Relaxed structures from a DFT study of these cases:
- tricarbonyl(cycloheptatriene)molybdenum adsorbed on a full inhibitor layer of (dimethylamino)trimethylsilane (bound by SiMe3(NMe2) + H* → SiC3H9* + C2H7N; 2.8 per nm²) on amorphous SiO2 with 4.1 OH per nm²
- the reaction O-H* + Mo(cht)(CO)3 → O-Mo(CO)3(cht·H)* (Mo(cht)(CO)3 = tricarbonyl(cycloheptatriene)molybdenum) at a full inhibitor layer of (dimethylamino)trimethylsilane (bound by SiMe3(NMe2) + H* → SiC3H9* + C2H7N; 2.8 per nm²) on amorphous SiO2 with 4.1 OH per nm²
- the reaction Mo(cht)(CO)3 → Mo(cht)(CO)2* + CO (Mo(cht)(CO)3 = tricarbonyl(cycloheptatriene)molybdenum) at a full inhibitor layer of (dimethylamino)trimethylsilane (bound by SiMe3(NMe2) + H* → SiC3H9* + C2H7N; 2.8 per nm²) on amorphous SiO2 with 4.1 OH per nm²
- tricarbonyl(cycloheptatriene)molybdenum adsorbed on a full inhibitor layer of (dimethylamino)trimethylsilane (bound by SiMe3(NMe2) + H* → SiC3H9* + C2H7N; 2.8 per nm²), less one molecule per cell, on amorphous SiO2 with 4.1 OH per nm²
- the reaction O-H* + Mo(cht)(CO)3 → O-Mo(CO)3(cht·H)* (Mo(cht)(CO)3 = tricarbonyl(cycloheptatriene)molybdenum) at a full inhibitor layer of (dimethylamino)trimethylsilane (bound by SiMe3(NMe2) + H* → SiC3H9* + C2H7N; 2.8 per nm²), less one molecule per cell, on amorphous SiO2 with 4.1 OH per nm²
- the reaction Mo(cht)(CO)3 → Mo(cht)(CO)2* + CO (Mo(cht)(CO)3 = tricarbonyl(cycloheptatriene)molybdenum) at a full inhibitor layer of (dimethylamino)trimethylsilane (bound by SiMe3(NMe2) + H* → SiC3H9* + C2H7N; 2.8 per nm²), less one molecule per cell, on amorphous SiO2 with 4.1 OH per nm²

They can include metastable forms and reference structures, such as a clean host or a free molecule. Learned potentials proposed many of the starting structures, and made any amorphous part.

A slab (C19H44MoO63Si32), relaxed in r2SCAN+rVV10 with the first 34 atoms held:
159
Lattice="12.0481 0 0 -0.1842 12.0409 0 0 0 30" pbc="T T F"
H 6.495 8.504 6
H 1.397 2.37 6.221
H 5.891 4.253 6.189
H 11.44 11.547 6.235
O 0.269 11.591 6.618
O 0.771 2.226 6.933
O 8.161 3.645 7.092
H 10.633 4.226 7.212
Si 6.606 3.958 7.436
Si 6.571 8.685 7.449
Si 0.771 0.764 7.654
O 7.192 10.182 7.744
H 2.94 4.14 7.884
Si 9.444 3.98 8.027
O 5.941 2.668 8.148
O 7.549 7.546 8.092
O 5.076 8.57 8.086
O 2.237 0.405 8.21
O 6.488 5.182 8.481
O 9.145 0.083 8.704
O 11.695 0.874 8.784
O 9.067 5.368 8.81
O 3.884 10.753 8.875
O 9.703 2.679 8.951
Si 7.654 6.183 8.968
Si 7.948 10.878 9.001
Si 3.326 0.06 9.346
Si 10.2 1.178 9.301
Si 4.285 9.267 9.312
O 8.806 9.659 9.647
O 2.968 8.441 9.835
O 6.863 11.426 10.101
O 5.329 9.28 10.562
O 2.308 11.819 10.685
Si 3.011 4.303 9.33
O 3.008 5.897 9.476
O 4.467 1.165 9.662
Si 5.359 2.517 9.66
O 4.377 3.746 9.988
O 1.798 3.604 10.151
O 7.299 6.474 10.507
Si 2.845 7.027 10.588
O 6.542 2.631 10.768
O 10.347 1.102 10.907
Si 9.184 9.488 11.223
O 1.403 6.782 11.305
O 10.655 10.053 11.511
O 11.749 3.272 11.576
O 4.127 7.043 11.596
O 9.053 3.185 11.737
Si 1.316 3.319 11.672
O 9.017 7.97 11.729
Si 7.102 11.501 11.714
Si 10.456 2.37 11.926
Si 7.685 7.068 11.949
Si 4.994 8.394 11.922
Si 7.61 2.47 11.975
Si 1.99 0.299 12.118
O 7.926 0.887 12.077
O 8.158 10.364 12.099
O 1.994 1.932 12.21
O 0.29 11.879 12.349
O 6.424 7.937 12.523
O 1.737 4.57 12.652
O 5.86 11.309 12.736
Si 1.182 6.104 12.772
Si 11.379 10.675 12.811
O 4.033 9.26 12.892
O 8.031 5.875 12.962
O 2.715 11.601 13.238
O 0.244 9.439 13.337
O 10.706 1.862 13.433
O 7.084 2.899 13.444
O 11.748 6.056 13.435
O 1.933 7.204 13.727
Si 3.372 10.293 13.942
O 10.339 11.322 13.895
Si 1.132 8.51 14.318
Si 5.909 11.413 14.379
Si 10.214 0.776 14.523
H 4.412 3.06 14.549
Si 8.55 5.711 14.481
O 9.226 4.243 14.691
O 6.122 0.917 14.809
H 1.805 1.23 14.754
Si 7.306 2.033 14.82
H 4.855 4.759 14.756
O 9.69 6.834 14.833
O 8.684 1.172 14.88
O 2.3 9.485 14.866
O 4.506 10.827 14.943
Si 11.279 6.51 14.958
O 7.116 10.576 15.016
H 10.092 4.247 15.128
C 4.454 3.881 15.27
O 7.236 5.964 15.395
O 0.059 7.877 15.359
H 1.355 2.673 15.643
H 3.425 4.093 15.56
C 1.679 1.633 15.758
O 11.025 0.903 15.904
H 9.461 8.82 15.996
O 7.018 2.943 16.117
O 11.542 5.375 16.052
H 0.149 10.329 16.096
H 2.661 1.625 16.23
H 1.753 5.771 16.213
H 7.387 6.064 16.339
H 6.202 7.993 16.256
H 9.811 10.505 16.388
Si 7.422 10.118 16.588
Si 0.397 0.696 16.714
Si 5.538 3.421 16.712
C 9.209 9.639 16.668
C 0.518 10.917 16.934
H 3.291 5.773 17.027
H 2.175 8.025 16.99
C 6.186 8.787 17.005
H 5.184 9.225 17.004
H 4.64 1.127 17.128
H 1.574 10.685 17.083
C 2.215 5.896 17.198
H 7.962 0.377 17.48
H 5.733 5.816 17.489
C 4.803 2.028 17.721
O 9.644 2.7 17.657
C 10.304 3.626 17.743
H 2.054 3.797 17.717
C 1.939 7.28 17.75
H 9.487 9.359 17.688
C 7.165 11.554 17.747
H 0.015 8.373 17.818
H -0.035 10.592 17.82
H 6.122 11.87 17.767
C 5.793 4.821 17.931
C 9.557 6.387 17.943
O 8.537 6.928 17.966
H 6.368 8.347 17.988
C 1.766 4.784 18.071
H 3.845 2.336 18.151
Mo 11.226 5.392 18.163
C 0.536 7.529 18.252
H 6.762 4.722 18.43
C 0.284 1.343 18.461
H 0.234 2.427 18.53
H 5.466 1.777 18.552
H 2.623 7.462 18.586
H 5.03 4.768 18.713
H 7.434 11.253 18.764
H 11.464 0.929 18.98
H 1.181 1.012 18.995
C 1.23 4.798 19.336
C 0.113 7.095 19.492
C 10.166 4.943 19.764
H 1.208 3.843 19.853
C 0.479 5.822 20.016
H 11.397 7.641 20.037
O 9.461 4.681 20.637
H 0.175 5.587 21.028

A slab (C19H44MoO63Si32), relaxed in r2SCAN+rVV10 with the first 34 atoms held:
159
Lattice="12.0481 0 0 -0.1842 12.0409 0 0 0 30" pbc="T T F"
H 6.495 8.504 6
H 1.397 2.37 6.221
H 5.891 4.253 6.189
H 11.44 11.547 6.235
O 0.269 11.591 6.618
O 0.771 2.226 6.933
O 8.161 3.645 7.092
H 10.633 4.226 7.212
Si 6.606 3.958 7.436
Si 6.571 8.685 7.449
Si 0.771 0.764 7.654
O 7.192 10.182 7.744
H 2.94 4.14 7.884
Si 9.444 3.98 8.027
O 5.941 2.668 8.148
O 7.549 7.546 8.092
O 5.076 8.57 8.086
O 2.237 0.405 8.21
O 6.488 5.182 8.481
O 9.145 0.083 8.704
O 11.695 0.874 8.784
O 9.067 5.368 8.81
O 3.884 10.753 8.875
O 9.703 2.679 8.951
Si 7.654 6.183 8.968
Si 7.948 10.878 9.001
Si 3.326 0.06 9.346
Si 10.2 1.178 9.301
Si 4.285 9.267 9.312
O 8.806 9.659 9.647
O 2.968 8.441 9.835
O 6.863 11.426 10.101
O 5.329 9.28 10.562
O 2.308 11.819 10.685
Si 3.012 4.301 9.329
O 3.026 5.897 9.461
O 4.471 1.163 9.662
Si 5.359 2.517 9.659
O 4.375 3.743 9.99
O 1.797 3.612 10.152
O 7.285 6.458 10.51
Si 2.854 7.021 10.575
O 6.547 2.644 10.76
O 10.339 1.098 10.908
Si 9.203 9.483 11.215
O 1.41 6.775 11.279
O 10.68 10.027 11.508
O 11.743 3.266 11.562
O 4.135 7.039 11.587
Si 1.31 3.317 11.671
O 9.009 7.962 11.703
Si 7.109 11.485 11.722
O 9.05 3.184 11.761
Si 10.456 2.364 11.928
Si 7.672 7.076 11.937
Si 4.978 8.403 11.918
Si 7.603 2.467 11.971
Si 1.999 0.297 12.127
O 7.908 0.885 12.059
O 8.189 10.366 12.095
O 1.987 1.93 12.207
O 0.306 11.855 12.356
O 6.415 7.958 12.529
O 1.716 4.572 12.651
Si 1.184 6.112 12.75
Si 11.389 10.658 12.818
O 5.909 11.25 12.787
O 4.01 9.257 12.882
O 7.979 5.931 13.023
O 2.738 11.608 13.244
O 10.708 1.868 13.435
O 7.065 2.879 13.442
O 11.726 6.099 13.368
O 0.23 9.414 13.366
O 1.941 7.201 13.704
O 10.337 11.319 13.876
Si 3.371 10.29 13.953
Si 1.152 8.498 14.331
Si 5.93 11.353 14.437
Si 10.211 0.768 14.518
Si 8.333 6.137 14.6
O 9.674 7.06 14.664
O 6.084 0.876 14.832
O 8.659 1.15 14.803
Si 7.265 1.971 14.792
H 4.216 3.244 14.844
Si 11.205 6.613 14.839
H 6.598 7.498 14.836
H 4.997 4.833 14.867
O 2.301 9.485 14.873
H 1.922 1.128 14.962
O 4.519 10.765 14.96
O 7.123 10.549 15.135
O 8.777 4.774 15.344
O 7.083 6.839 15.345
O 0.102 7.823 15.372
C 4.522 4.07 15.491
H 1.323 2.648 15.629
H 8.125 4.154 15.747
O 10.972 0.903 15.911
C 1.651 1.637 15.888
H 3.615 4.509 15.915
H 10.486 4.868 15.901
O 11.302 5.412 15.959
O 7.075 2.943 16.071
H 9.912 10.089 16.089
H 0.23 10.394 16.129
H 9.205 8.505 16.411
H 2.561 1.721 16.484
H 1.977 6.126 16.683
C 9.235 9.538 16.743
Si 0.308 0.737 16.811
Si 5.668 3.508 16.847
Si 7.559 10.313 16.75
C 0.486 10.964 17.021
H 6.128 8.299 17.083
H 1.542 10.792 17.241
H 4.7 1.24 17.257
H 8.687 0.514 17.354
H 6.625 5.725 17.441
H 6.932 0.495 17.54
C 6.249 9.271 17.561
H 5.284 9.786 17.562
H 2.025 3.967 17.657
C 1.674 6.045 17.725
H 1.263 8.147 17.666
C 7.653 11.94 17.653
C 4.919 2.131 17.849
H 9.649 9.548 17.754
H -0.108 10.554 17.841
C 6.189 4.877 17.97
H 3.981 2.487 18.288
C 1.704 4.79 18.286
Mo 11.395 5.729 18.266
C 1.149 7.259 18.274
C 0.034 1.454 18.496
H -0.028 2.542 18.483
C 10.183 4.208 18.482
H 5.315 5.245 18.516
C 9.681 6.586 18.465
O 8.635 7.077 18.624
H 6.534 9.082 18.599
H 5.573 1.847 18.676
O 9.405 3.37 18.698
H 6.918 4.524 18.703
H 7.761 11.728 18.722
H 11.161 1.071 18.94
H 0.866 1.163 19.144
C 0.387 7.427 19.451
H 0.012 8.433 19.609
C 1.527 4.544 19.762
H 1.577 3.473 19.955
C 3.968 7.547 19.971
O 3.814 8.649 20.149
C 0.18 5.066 20.233
H 2.343 5.014 20.327
C -0.097 6.442 20.351
H 11.668 4.413 20.893
H 11.198 6.773 21.057

A slab (C18H44MoO62Si32), relaxed in r2SCAN+rVV10 with the first 34 atoms held:
157
Lattice="12.0481 0 0 -0.1842 12.0409 0 0 0 30" pbc="T T F"
H 6.495 8.504 6
H 1.397 2.37 6.221
H 5.891 4.253 6.189
H 11.44 11.547 6.235
O 0.269 11.591 6.618
O 0.771 2.226 6.933
O 8.161 3.645 7.092
H 10.633 4.226 7.212
Si 6.606 3.958 7.436
Si 6.571 8.685 7.449
Si 0.771 0.764 7.654
O 7.192 10.182 7.744
H 2.94 4.14 7.884
Si 9.444 3.98 8.027
O 5.941 2.668 8.148
O 7.549 7.546 8.092
O 5.076 8.57 8.086
O 2.237 0.405 8.21
O 6.488 5.182 8.481
O 9.145 0.083 8.704
O 11.695 0.874 8.784
O 9.067 5.368 8.81
O 3.884 10.753 8.875
O 9.703 2.679 8.951
Si 7.654 6.183 8.968
Si 7.948 10.878 9.001
Si 3.326 0.06 9.346
Si 10.2 1.178 9.301
Si 4.285 9.267 9.312
O 8.806 9.659 9.647
O 2.968 8.441 9.835
O 6.863 11.426 10.101
O 5.329 9.28 10.562
O 2.308 11.819 10.685
Si 3.012 4.301 9.329
O 3.026 5.897 9.459
O 4.471 1.163 9.662
Si 5.359 2.517 9.658
O 4.375 3.743 9.99
O 1.797 3.611 10.152
O 7.286 6.457 10.511
Si 2.855 7.021 10.574
O 6.547 2.645 10.758
O 10.339 1.099 10.908
Si 9.203 9.484 11.216
O 1.41 6.774 11.277
O 10.679 10.028 11.51
O 11.743 3.266 11.564
O 4.135 7.038 11.586
Si 1.31 3.316 11.672
O 9.009 7.962 11.703
Si 7.109 11.485 11.721
O 9.05 3.185 11.761
Si 10.455 2.364 11.929
Si 7.674 7.075 11.938
Si 4.979 8.402 11.918
Si 7.603 2.468 11.97
Si 1.999 0.296 12.127
O 7.908 0.885 12.059
O 8.188 10.366 12.096
O 1.986 1.929 12.208
O 0.306 11.853 12.358
O 6.415 7.956 12.529
O 1.718 4.572 12.65
Si 1.184 6.112 12.748
Si 11.387 10.657 12.821
O 5.907 11.251 12.785
O 4.01 9.256 12.881
O 7.984 5.93 13.023
O 2.737 11.607 13.244
O 10.706 1.868 13.436
O 7.061 2.881 13.44
O 11.727 6.1 13.366
O 0.224 9.413 13.373
O 1.941 7.203 13.701
O 10.335 11.321 13.878
Si 3.371 10.289 13.953
Si 1.152 8.496 14.334
Si 5.928 11.354 14.435
Si 10.205 0.77 14.518
Si 8.338 6.13 14.6
O 9.678 7.054 14.671
O 6.079 0.877 14.829
O 8.654 1.153 14.801
Si 7.259 1.973 14.789
H 4.217 3.228 14.827
Si 11.209 6.607 14.84
H 6.597 7.482 14.836
H 4.977 4.826 14.859
O 2.3 9.484 14.873
H 1.895 1.136 14.958
O 4.519 10.764 14.959
O 7.122 10.552 15.133
O 8.783 4.764 15.34
O 7.085 6.828 15.346
O 0.107 7.815 15.376
C 4.508 4.057 15.478
H 1.315 2.653 15.65
H 8.128 4.15 15.747
O 10.961 0.906 15.914
C 1.638 1.636 15.894
H 3.592 4.481 15.9
H 10.498 4.853 15.893
O 11.313 5.4 15.952
O 7.066 2.944 16.069
H 9.905 10.109 16.098
H 0.216 10.398 16.108
H 9.211 8.516 16.4
H 2.555 1.703 16.481
H 1.994 6.078 16.702
C 9.231 9.545 16.744
Si 7.55 10.311 16.75
Si 0.296 0.732 16.814
Si 5.654 3.504 16.839
C 0.472 10.957 17.007
H 6.115 8.296 17.058
H 1.528 10.78 17.226
H 4.689 1.235 17.251
H 8.668 0.513 17.357
H 6.605 5.724 17.435
H 6.913 0.488 17.541
C 6.24 9.261 17.549
H 5.276 9.778 17.557
H 2.011 3.921 17.69
C 1.681 6.004 17.742
H 1.299 8.11 17.673
C 7.635 11.936 17.656
C 4.906 2.127 17.843
H 9.641 9.547 17.757
H -0.124 10.538 17.82
C 6.165 4.877 17.962
H 3.968 2.483 18.28
C 1.692 4.751 18.31
Mo 11.395 5.71 18.261
C 1.167 7.226 18.283
C 9.68 6.568 18.434
C 0.018 1.437 18.503
H 11.997 2.524 18.496
C 10.168 4.202 18.467
H 5.285 5.246 18.497
O 8.631 7.057 18.577
H 6.524 9.054 18.584
H 5.561 1.845 18.67
O 9.379 3.373 18.676
H 6.887 4.528 18.703
H 7.742 11.723 18.724
H 11.146 1.045 18.943
H 0.851 1.147 19.151
C 0.39 7.407 19.448
H 0.023 8.417 19.595
C 1.503 4.521 19.788
H 1.547 3.452 19.993
C 0.152 5.054 20.239
C 11.931 6.432 20.346
H 2.313 4.994 20.358
H 11.627 4.407 20.893
H 11.172 6.773 21.04
